Relaxed structures from a DFT study of an O vacancy near the interface of amorphous HfO2 on amorphous InGa3Zn2O8

They can include metastable forms and reference structures, such as a clean host or a free molecule. Learned potentials proposed many of the starting structures, and made any amorphous part.

A reaction's end (Ga30H2Hf40In10O159Zn20), relaxed in r2SCAN:
261
Lattice="11 0 0 0 11 0 0 0 25.96" pbc="T T T"
O 6.306 8.391 0.014
Ga 0.878 4.849 0.204
O 0.634 1.322 0.367
Ga 1.825 9.348 0.556
O 4.526 5.744 0.735
O 4.284 10.982 0.661
O 0.559 8.036 0.819
O 3.463 8.455 0.914
Zn 4.774 1.882 0.992
O 10.284 5.833 0.955
In 9.734 2.435 1.091
O 7.705 9.954 1.343
Zn 7.292 0.851 1.732
O 1.842 5.502 1.692
O 7.184 5.864 1.721
Zn 7.087 7.968 1.799
In 9.793 9.807 1.842
O 1.044 10.358 1.936
Ga 1.404 1.288 2.123
O 6.23 2.608 2.147
Zn 5.726 4.561 2.085
Ga 4.507 9.769 2.097
O 3.16 2.015 2.174
Ga 0.517 6.769 2.28
O 9.042 7.769 2.348
O 0.589 3.026 2.378
O 9.35 0.858 2.472
O 8.894 3.72 2.549
Ga 8.899 5.606 2.541
In 3.479 6.754 2.469
Zn 2.635 3.827 2.696
O 5.237 8.071 2.86
O 5.774 0.051 2.98
O 1.719 7.856 3.159
O 4.251 4.873 3.367
O 3.352 10.165 3.482
Zn 7.564 2.865 3.639
O 10.597 5.79 3.567
Zn 4.062 1.011 3.71
Ga 1.513 9.665 3.732
Ga 0.166 4.058 3.887
O 10.307 9.633 3.989
O 1.183 0.757 4.06
O 8.181 6.026 4.309
In 10.096 0.787 4.506
In 9.062 7.934 4.504
Ga 6.753 10.643 4.465
O 1.901 4.246 4.56
Ga 5.463 7.865 4.711
O 7.108 8.878 4.686
O 8.031 0.96 4.933
O 3.479 6.862 4.851
O 10.213 2.957 5.015
O 6.617 3.531 5.124
Ga 3.478 5.013 5.155
O 3.692 2.002 5.254
Ga 7.219 5.167 5.579
O 1.614 9.305 5.583
O 5.911 6.43 5.727
O 5.866 0.25 5.957
In 1.912 1.28 6.01
Ga 2.744 7.994 6.082
Zn 5.076 2.879 6.207
O 4.559 8.669 6.307
O 10.833 0.334 6.548
O 9.708 7.902 6.475
Zn 0.012 9.308 6.673
Ga 7.482 1.096 6.764
Ga 10.396 3.391 6.787
O 4.107 4.535 6.831
Ga 4.732 10.357 7.069
O 10.505 5.151 7.227
O 1.038 2.695 7.277
O 7.919 5.148 7.311
O 3.037 0.025 7.359
Zn 5.619 7.215 7.421
O 6.323 2.281 7.602
O 9.081 2.297 7.592
Ga 9.099 6.589 7.625
O 2.009 7.397 7.654
O 8.336 10.742 7.782
Ga 9.961 0.596 8.222
Zn 0.892 5.859 8.233
O 7.38 7.601 8.245
O 5.803 10.318 8.543
O 0.38 9.823 8.636
In 7.671 3.568 8.744
Ga 4.195 4.664 8.772
Ga 7.457 9.385 8.839
O 4.528 6.648 8.908
Ga 2.188 10.37 8.868
Zn 1.683 2.703 9.006
Zn 5.549 1.373 9.142
O 3.716 2.881 9.068
O 10.188 6.858 9.206
Ga 2.799 7.383 9.395
O 2.322 5.472 9.549
O 3.433 9.156 9.483
O 5.984 4.595 9.597
O 1.907 0.814 9.916
O 9.971 1.01 10.049
Ga 10.717 8.694 10.004
O 8.94 9.292 10.088
O 7.165 1.982 10.15
In 6.347 6.614 10.173
O 8.79 4.144 10.526
O 6.416 8.826 10.507
O 4.722 0.603 10.635
O 1.326 7.847 10.581
Ga 9.542 5.847 10.69
Ga 4.795 9.787 10.658
O 1.133 3.184 10.768
Ga 8.38 0.901 11.01
In 3.355 2.09 11.05
Zn 0.568 0.468 11.213
O 8.158 6.86 11.206
Ga 1.842 4.884 11.38
O 3.54 4.11 11.611
Zn 7.192 3.381 11.695
O 10.968 5.318 11.682
Ga 7.965 8.767 11.692
O 0.082 9.628 11.829
O 5.253 6.554 11.936
In 10.326 3.119 12.065
O 7.978 10.615 12.243
O 4.34 9.266 12.357
O 8.408 2.059 12.527
Ga 1.134 8.098 12.493
Ga 4.788 4.96 12.574
O 2.929 1.154 12.806
O 2.073 6.358 12.781
O 0.091 1.294 12.919
H 5.637 0.695 13.133
O 5.99 3.673 13.155
Zn 5.634 8.04 13.167
O 10.539 7.427 13.344
O 1.245 3.748 13.391
O 7.53 8.261 13.402
Zn 10.231 10.436 13.401
Zn 4.201 10.811 13.458
O 9.615 4.249 13.751
Hf 0.197 5.545 13.849
Hf 7.388 0.825 14.069
Hf 1.765 2.011 14.124
O 2.007 8.573 14.12
O 4.238 5.292 14.345
Zn 8.959 7.582 14.507
Hf 3.131 6.978 14.684
O 8.81 10.673 14.767
O 4.911 7.953 14.974
O 0.272 10.571 15.075
H 5.725 1.914 15.164
Hf 5.247 3.832 15.229
O 3.13 10.88 15.223
O 8.467 2.159 15.325
O 1.614 5.727 15.324
O 6.125 10.613 15.37
O 3.233 2.846 15.463
O 7.004 4.933 15.607
O 9.995 5.957 15.591
Hf 8.86 4.18 15.682
O 0.685 1.925 15.852
Hf 1.591 9.495 16.014
Hf 9.936 0.846 16.083
O 8.009 7.876 16.166
Hf 6.212 8.769 16.364
Hf 4.598 0.525 16.459
O 2.688 7.686 16.603
O 10.974 8.134 16.752
O 10.965 4.06 16.954
Hf 0.61 6.205 17.016
Hf 1.869 3.019 17.171
O 5.26 4.009 17.201
O 4.757 9.796 17.547
O 9.948 10.424 17.543
O 5.483 7.242 17.605
O 6.05 1.216 17.732
O 8.423 4.323 17.665
Hf 6.79 5.603 17.839
Hf 9.113 8.509 17.795
O 2.189 10.254 17.763
O 3.512 1.821 17.885
O 9.557 1.871 17.868
O 2.144 4.874 17.994
O 7.361 9.616 18.019
Hf 3.646 8.086 18.41
O 1.06 1.855 18.662
O 8.194 6.838 18.704
Hf 10.072 3.674 18.822
Hf 5.286 2.819 18.878
O 10.738 5.787 18.86
O 1.665 7.589 19.033
Hf 10.147 0.498 19.246
Hf 2.674 0.502 19.344
Hf 6.561 0.029 19.351
O 6.098 4.752 19.493
O 3.833 6.441 19.642
O 10.103 8.414 19.588
O 6.974 2.113 19.88
Hf 1.779 5.669 19.898
O 4.665 0.948 20.017
O 3.403 9.454 20.017
O 0.819 10.742 20.134
O 8.848 4.52 20.201
O 8.461 10.838 20.173
O 0.72 3.97 20.319
Hf 9.442 6.475 20.428
O 9.874 2.126 20.479
O 4.164 3.443 20.457
Hf 0.9 8.759 20.562
O 6.212 9.796 20.999
O 2.361 1.613 21.163
Hf 4.735 5.332 21.186
Hf 7.666 3.305 21.332
O 0.388 6.775 21.286
O 8.09 7.689 21.351
Hf 0.575 2.38 21.528
O 2.663 5.606 21.732
Hf 4.399 9.06 21.849
Hf 8.168 9.628 21.858
Hf 4.212 2.021 22.033
O 6.625 4.908 22.019
O 5.316 7.198 22
O 10.319 9.486 21.97
O 2.313 8.436 22.106
O 9.113 5.648 22.437
O 6.229 2.159 22.53
O 4.222 10.966 22.523
O 4.233 3.989 22.918
O 8.709 2.819 22.994
Hf 7.254 6.67 22.951
O 0.479 3.517 23.148
Hf 1.65 6.762 23.076
O 0.443 0.96 23.23
O 7.261 8.699 23.529
O 8.714 10.766 23.527
Hf 10.715 10.175 23.787
Hf 9.643 4.41 23.923
O 3.179 1.715 24.038
O 0.352 8.206 23.971
O 4.297 8.921 24.007
Hf 7.105 2.198 24.423
O 3.121 6.367 24.403
O 0.333 5.796 24.521
O 5.814 5.973 24.475
Hf 3.931 10.855 24.559
O 6.074 0.301 24.687
Hf 1.273 2.195 24.665
O 8.529 6.502 24.713
Hf 4.15 4.489 24.806
O 1.917 10.278 24.945
O 8.036 3.906 25.126
Hf 7.519 9.973 25.175
O 5.424 3.002 25.416
Hf 10.214 7.359 25.402
Hf 4.652 7.464 25.362
O 10.686 3.497 25.542
O 2.342 3.829 25.488
O 9.63 9.41 25.537
Zn 7.208 5.484 25.824
O 8.208 1.247 25.894

A reaction's end (Ga30H2Hf40In10O159Zn20), relaxed in HSE06:
261
Lattice="11 0 0 0 11 0 0 0 25.96" pbc="T T T"
O 6.253 8.409 0.014
Ga 0.852 4.856 0.167
O 0.63 1.347 0.395
Ga 1.791 9.37 0.562
O 4.497 5.756 0.733
O 4.282 10.99 0.666
O 10.264 5.853 0.934
O 0.466 8.11 0.851
O 3.423 8.464 0.91
Zn 4.759 1.892 0.992
In 9.749 2.437 1.105
O 7.71 9.965 1.297
Zn 7.29 0.849 1.697
O 1.813 5.516 1.654
O 7.17 5.852 1.704
Zn 7.062 7.969 1.778
In 9.777 9.799 1.829
O 1.038 10.378 1.955
Ga 1.4 1.292 2.145
O 6.213 2.616 2.142
Zn 5.695 4.576 2.074
Ga 4.488 9.772 2.093
O 3.147 2.028 2.188
Ga 0.498 6.775 2.257
O 0.586 3.025 2.401
In 3.456 6.763 2.448
O 8.997 7.778 2.353
O 9.345 0.852 2.472
O 8.899 3.729 2.545
Ga 8.883 5.617 2.53
Zn 2.603 3.846 2.694
O 5.207 8.075 2.86
O 5.769 0.046 2.98
O 1.713 7.847 3.138
O 4.216 4.903 3.363
O 10.584 5.793 3.54
O 3.336 10.166 3.478
Zn 7.547 2.878 3.612
Zn 4.046 1.009 3.705
Ga 1.505 9.652 3.728
Ga 0.147 4.069 3.889
O 10.285 9.629 3.975
O 1.164 0.748 4.087
O 8.181 6.038 4.3
In 10.079 0.778 4.501
In 9.034 7.949 4.495
Ga 6.736 10.637 4.464
O 1.882 4.28 4.564
Ga 5.433 7.861 4.71
O 7.08 8.873 4.682
O 8.019 0.942 4.943
O 3.472 6.89 4.87
O 10.232 2.952 5.027
O 6.604 3.555 5.096
Ga 3.453 5.045 5.154
O 3.68 1.961 5.278
Ga 7.215 5.181 5.559
O 1.604 9.288 5.581
O 5.896 6.427 5.721
O 5.859 0.222 5.972
In 1.904 1.24 6.018
Ga 2.754 8.012 6.113
Zn 5.064 2.899 6.172
O 4.564 8.673 6.334
O 9.719 7.884 6.45
O 10.799 0.309 6.555
Zn 0.006 9.301 6.681
Ga 7.437 1.083 6.759
Ga 10.43 3.383 6.793
O 4.071 4.528 6.831
Ga 4.738 10.355 7.108
O 1.036 2.627 7.308
O 10.534 5.128 7.27
O 7.944 5.161 7.276
Zn 5.65 7.216 7.422
O 3.03 10.997 7.378
O 6.314 2.302 7.575
O 9.076 2.312 7.57
Ga 9.118 6.591 7.615
O 2.05 7.393 7.688
O 8.297 10.746 7.78
Ga 9.903 0.633 8.182
O 7.404 7.616 8.225
Zn 0.924 5.87 8.252
O 0.42 9.769 8.648
O 5.78 10.344 8.602
In 7.682 3.587 8.688
Ga 4.208 4.66 8.769
Ga 7.456 9.383 8.843
O 4.548 6.645 8.909
Ga 2.199 10.331 8.887
Zn 1.762 2.655 9.011
O 3.759 2.872 9.142
Zn 5.465 1.532 9.177
O 10.208 6.862 9.203
Ga 2.84 7.374 9.427
O 6.01 4.618 9.561
O 2.366 5.449 9.58
O 3.446 9.156 9.556
O 1.929 0.77 9.95
O 9.918 0.98 10.006
Ga 10.734 8.66 9.998
O 7.168 2.036 10.108
O 8.961 9.284 10.092
In 6.336 6.615 10.201
O 8.852 4.148 10.451
O 6.438 8.804 10.481
O 1.344 7.804 10.599
Ga 4.866 9.849 10.633
O 4.766 0.667 10.71
Ga 9.566 5.845 10.677
O 1.145 3.143 10.766
Ga 8.339 0.935 11
Zn 0.476 0.416 11.124
In 3.28 1.994 11.182
O 8.165 6.841 11.172
Ga 1.857 4.818 11.389
Zn 7.267 3.462 11.594
O 3.532 4.012 11.689
O 10.986 5.304 11.692
Ga 7.981 8.794 11.666
O 0.089 9.579 11.84
O 5.181 6.58 11.928
In 10.325 3.133 12.066
O 7.803 10.661 12.189
O 4.531 9.339 12.355
O 8.424 2.1 12.488
Ga 1.145 8.029 12.491
Ga 4.743 4.981 12.578
H 5.747 0.972 12.664
O 0.032 1.267 12.817
O 2.119 6.304 12.818
O 2.871 0.963 12.928
O 6.15 3.885 13.042
Zn 5.717 8.038 13.18
H 5.533 1.416 13.28
O 1.265 3.687 13.373
O 10.608 7.397 13.403
O 7.618 8.242 13.359
Zn 10.356 10.409 13.448
Zn 3.494 10.21 13.614
O 9.7 4.212 13.814
Hf 0.26 5.514 13.874
O 2.129 8.607 14.044
Hf 7.432 0.841 14.088
Hf 1.598 1.905 14.124
O 4.303 5.214 14.404
Zn 8.934 7.473 14.532
Hf 3.196 6.919 14.709
O 8.918 10.695 14.733
O 4.924 7.974 14.957
O 0.511 10.767 15.047
Hf 5.699 3.941 15.113
O 8.473 2.156 15.339
O 6.098 10.733 15.269
O 1.659 5.699 15.368
O 3.066 2.482 15.508
O 3.28 10.63 15.494
O 7.287 5.019 15.605
O 10.065 5.96 15.612
O 0.452 2.146 15.791
Hf 9.11 4.103 15.807
Hf 9.945 0.845 16.108
Hf 4.601 1.022 16.144
O 7.95 7.919 16.149
Hf 1.595 9.467 16.137
Hf 6.159 8.883 16.427
O 2.723 7.691 16.593
O 10.998 8.12 16.712
O 10.947 4.115 17.041
O 5.387 3.954 17.081
Hf 0.664 6.209 17.075
Hf 1.829 2.998 17.163
O 5.494 7.201 17.538
O 10.095 10.392 17.506
O 5.933 1.214 17.64
O 8.439 4.289 17.726
Hf 9.129 8.503 17.741
Hf 6.835 5.619 17.819
O 9.521 1.842 17.88
O 3.484 1.902 17.914
O 4.943 9.703 17.924
O 7.48 9.708 17.895
O 2.159 10.113 17.88
O 2.159 4.843 18.009
Hf 3.683 8.082 18.436
O 1.041 1.795 18.58
O 8.23 6.853 18.68
Hf 5.267 2.837 18.836
Hf 10.055 3.653 18.899
O 10.747 5.766 18.907
O 1.656 7.522 18.988
Hf 6.4 10.936 19.223
Hf 10.066 0.433 19.253
Hf 2.663 0.506 19.319
O 6.083 4.761 19.448
O 10.127 8.432 19.546
O 3.834 6.447 19.662
O 6.908 2.094 19.822
Hf 1.772 5.632 19.917
O 4.617 0.937 19.998
O 3.257 9.421 20.088
O 8.356 10.805 20.114
O 0.77 10.784 20.167
O 0.725 3.911 20.327
O 8.86 4.528 20.276
Hf 9.451 6.508 20.442
O 9.868 2.087 20.456
O 4.179 3.448 20.453
Hf 0.955 8.774 20.509
O 6.133 9.753 20.931
O 2.358 1.602 21.141
Hf 4.726 5.334 21.188
Hf 7.586 3.283 21.288
O 0.4 6.796 21.268
O 8.052 7.693 21.326
Hf 0.559 2.297 21.526
O 2.651 5.608 21.742
Hf 8.093 9.636 21.803
Hf 4.362 9.059 21.866
O 10.261 9.477 21.931
Hf 4.201 2.013 22.011
O 6.619 4.923 21.995
O 5.277 7.193 22.011
O 2.273 8.447 22.14
O 6.212 2.164 22.519
O 9.117 5.728 22.493
O 4.231 10.971 22.534
O 8.688 2.812 22.923
O 4.221 3.978 22.908
Hf 7.22 6.694 22.951
O 0.472 3.468 23.129
Hf 1.623 6.777 23.071
O 0.419 0.939 23.236
O 7.152 8.732 23.469
O 8.659 10.755 23.487
Hf 10.651 10.156 23.736
Hf 9.661 4.361 23.845
O 3.16 1.714 24.028
O 0.335 8.216 23.975
O 4.252 8.93 24.016
Hf 7.091 2.227 24.413
O 3.084 6.366 24.409
O 0.292 5.797 24.499
O 5.772 5.981 24.468
Hf 3.921 10.865 24.566
O 6.076 0.327 24.707
Hf 1.263 2.175 24.673
O 8.434 6.681 24.746
Hf 4.127 4.495 24.784
O 8.012 3.979 25.007
O 1.92 10.313 24.972
Hf 7.487 9.947 25.133
O 5.409 3.024 25.413
Hf 10.18 7.366 25.387
Hf 4.61 7.466 25.358
O 10.659 3.499 25.527
O 2.314 3.828 25.465
O 9.593 9.426 25.491
Zn 7.208 5.521 25.797
O 8.211 1.344 25.896

A reaction's end (Ga30H2Hf40In10O159Zn20), relaxed in HSE06:
261
Lattice="11 0 0 0 11 0 0 0 25.96" pbc="T T T"
O 6.29 8.417 0.009
Ga 0.852 4.878 0.186
O 0.626 1.347 0.39
Ga 1.801 9.364 0.564
O 4.509 5.77 0.722
O 4.281 10.989 0.658
O 0.526 8.062 0.818
O 10.26 5.864 0.946
O 3.442 8.472 0.905
Zn 4.753 1.892 0.995
In 9.736 2.441 1.105
O 7.707 9.974 1.317
Zn 7.281 0.858 1.715
O 1.817 5.51 1.675
O 7.167 5.862 1.721
Zn 7.067 7.976 1.792
In 9.768 9.814 1.851
O 1.012 10.365 1.945
Ga 1.385 1.284 2.148
O 6.218 2.601 2.147
Zn 5.717 4.564 2.108
Ga 4.484 9.771 2.093
O 3.136 2.016 2.181
Ga 0.496 6.772 2.268
O 0.576 3.016 2.404
In 3.458 6.756 2.449
O 9.013 7.786 2.354
O 9.338 0.865 2.479
O 8.882 3.725 2.54
Ga 8.884 5.609 2.536
Zn 2.6 3.833 2.694
O 5.202 8.07 2.861
O 5.756 0.036 2.978
O 1.709 7.852 3.133
O 4.218 4.884 3.353
O 10.583 5.783 3.547
O 3.32 10.169 3.464
Zn 7.565 2.849 3.634
Zn 4.04 1.004 3.705
Ga 1.495 9.65 3.733
Ga 0.147 4.058 3.897
O 10.274 9.628 3.987
O 1.157 0.735 4.084
O 8.177 6.027 4.302
In 10.072 0.768 4.518
In 9.032 7.935 4.505
Ga 6.726 10.62 4.458
O 1.882 4.261 4.56
Ga 5.432 7.843 4.71
O 7.078 8.857 4.669
O 3.463 6.863 4.848
O 8.004 0.929 4.938
O 10.209 2.938 5.015
O 6.593 3.541 5.09
Ga 3.457 5.021 5.15
O 3.672 1.966 5.266
Ga 7.212 5.162 5.562
O 1.591 9.259 5.577
O 5.889 6.405 5.713
O 5.84 0.197 5.96
In 1.905 1.235 6.017
Ga 2.738 7.976 6.098
Zn 5.063 2.879 6.179
O 4.55 8.639 6.319
O 9.698 7.862 6.461
O 10.801 0.292 6.56
Zn 10.998 9.272 6.687
Ga 7.419 1.044 6.761
Ga 10.402 3.361 6.786
O 4.076 4.512 6.824
Ga 4.729 10.316 7.098
O 10.513 5.11 7.232
O 1.027 2.634 7.281
O 7.929 5.12 7.28
Zn 5.624 7.173 7.423
O 3.026 10.974 7.352
O 6.299 2.261 7.58
O 9.06 2.282 7.565
Ga 9.099 6.558 7.623
O 2.037 7.338 7.664
O 8.291 10.703 7.756
Ga 9.885 0.599 8.178
Zn 0.904 5.823 8.23
O 7.38 7.566 8.225
O 0.419 9.711 8.636
O 5.784 10.289 8.578
In 7.666 3.543 8.698
Ga 4.192 4.626 8.769
Ga 7.45 9.337 8.832
O 4.531 6.603 8.914
Ga 2.189 10.303 8.858
Zn 1.724 2.629 8.996
O 3.736 2.844 9.119
Zn 5.449 1.466 9.173
O 10.199 6.799 9.206
Ga 2.809 7.332 9.414
O 3.432 9.104 9.487
O 5.997 4.57 9.564
O 2.341 5.411 9.558
O 1.894 0.746 9.9
O 9.908 0.935 9.993
Ga 10.73 8.611 9.994
O 7.148 1.964 10.111
O 8.949 9.199 10.053
In 6.31 6.567 10.207
O 8.834 4.096 10.46
O 6.426 8.775 10.492
O 4.666 0.592 10.643
O 1.338 7.761 10.611
Ga 4.815 9.777 10.616
Ga 9.559 5.793 10.69
O 1.153 3.104 10.764
Ga 8.345 0.907 11.016
Zn 0.49 0.355 11.1
In 3.252 2.005 11.144
O 8.144 6.78 11.172
Ga 1.849 4.792 11.368
Zn 7.232 3.398 11.594
O 3.53 4.015 11.672
O 10.986 5.234 11.684
Ga 7.98 8.699 11.651
O 0.049 9.531 11.828
O 5.168 6.523 11.94
In 10.302 3.107 12.092
O 8.054 10.559 12.221
O 4.396 9.259 12.321
O 8.367 2.056 12.514
Ga 1.089 8.006 12.508
Ga 4.723 4.935 12.62
O 10.939 1.191 12.759
O 2.113 6.251 12.828
O 2.824 1.063 12.894
H 5.652 0.746 13.03
O 6.154 3.853 13.062
Zn 5.644 8.022 13.148
Zn 9.984 10.459 13.221
O 10.519 7.29 13.309
O 1.201 3.596 13.41
O 7.555 8.198 13.359
Zn 4.252 10.797 13.429
O 9.651 4.239 13.813
Hf 0.284 5.468 13.876
Hf 1.458 1.753 14.142
Hf 7.265 0.831 14.152
O 1.92 8.435 14.162
O 4.347 5.165 14.466
Zn 8.899 7.378 14.493
Hf 3.187 6.897 14.723
O 8.829 10.719 14.758
H 5.693 2.05 14.979
O 4.958 7.873 14.974
Hf 5.848 3.998 15.132
O 3.333 10.43 15.15
O 0.494 10.93 15.085
O 8.258 2.192 15.379
O 1.696 5.642 15.404
O 6.056 10.678 15.372
O 7.384 5.092 15.611
O 10.133 5.947 15.63
O 2.808 2.099 15.681
O 0.089 2.373 15.665
Hf 9.234 4.039 15.829
Hf 1.633 9.526 15.93
Hf 9.828 0.878 16.093
O 8.02 7.947 16.14
Hf 6.202 8.85 16.359
Hf 4.18 0.538 16.577
O 2.725 7.705 16.623
O 0.039 8.198 16.724
O 5.456 4.015 17.089
O 10.975 4.178 17.129
Hf 0.704 6.283 17.074
Hf 1.733 3.021 17.18
O 10.035 10.444 17.52
O 2.418 10.636 17.523
O 5.537 7.229 17.596
O 5.823 1.198 17.678
O 8.476 4.316 17.723
O 4.819 9.745 17.69
Hf 6.891 5.624 17.841
Hf 9.138 8.544 17.752
O 9.449 1.891 17.889
O 2.19 4.853 18.035
O 7.419 9.683 17.954
O 3.425 2.055 18.088
Hf 3.738 8.02 18.413
O 0.916 1.865 18.598
O 8.262 6.88 18.688
Hf 5.263 2.878 18.816
Hf 10.056 3.687 18.929
O 10.78 5.818 18.925
O 1.692 7.564 18.979
Hf 10.089 0.506 19.232
Hf 6.461 0.025 19.269
Hf 2.647 0.588 19.406
O 6.121 4.773 19.475
O 10.142 8.448 19.559
O 3.855 6.436 19.673
O 6.915 2.104 19.816
Hf 1.784 5.652 19.914
O 3.271 9.459 19.983
O 0.813 10.743 20.037
O 4.608 0.94 20.051
O 8.392 10.854 20.13
O 8.849 4.561 20.278
O 0.714 3.965 20.363
Hf 9.47 6.537 20.443
O 9.854 2.125 20.499
O 4.227 3.464 20.489
Hf 0.958 8.773 20.516
O 6.159 9.8 20.942
O 2.313 1.677 21.171
Hf 4.739 5.347 21.22
Hf 7.587 3.312 21.293
O 0.418 6.825 21.282
O 8.074 7.733 21.327
Hf 0.517 2.394 21.591
O 2.661 5.626 21.75
Hf 4.37 9.086 21.84
Hf 8.134 9.669 21.814
O 10.306 9.546 21.928
Hf 4.204 2.042 22.035
O 6.63 4.942 22.025
O 5.304 7.233 22
O 2.311 8.464 22.114
O 6.214 2.177 22.52
O 9.136 5.755 22.47
O 4.188 10.986 22.523
O 4.227 4.004 22.934
Hf 7.25 6.72 22.945
O 8.675 2.884 22.95
Hf 1.639 6.797 23.078
O 0.452 3.543 23.183
O 0.424 0.987 23.254
O 7.24 8.739 23.501
O 8.691 10.787 23.5
Hf 10.68 10.19 23.757
Hf 9.617 4.444 23.913
O 3.156 1.728 24.047
O 0.325 8.232 23.952
O 4.291 8.947 23.993
Hf 7.088 2.235 24.421
O 3.104 6.395 24.408
O 0.317 5.828 24.521
O 5.794 6.006 24.466
Hf 3.913 10.873 24.563
O 6.066 0.335 24.684
Hf 1.261 2.219 24.695
O 8.496 6.553 24.73
Hf 4.134 4.52 24.816
O 1.914 10.294 24.96
O 8.011 3.946 25.095
Hf 7.505 9.994 25.155
O 5.406 3.03 25.42
Hf 10.194 7.389 25.393
Hf 4.637 7.492 25.353
O 2.322 3.854 25.485
O 9.609 9.432 25.511
O 10.658 3.522 25.552
Zn 7.186 5.516 25.817
O 8.201 1.296 25.884
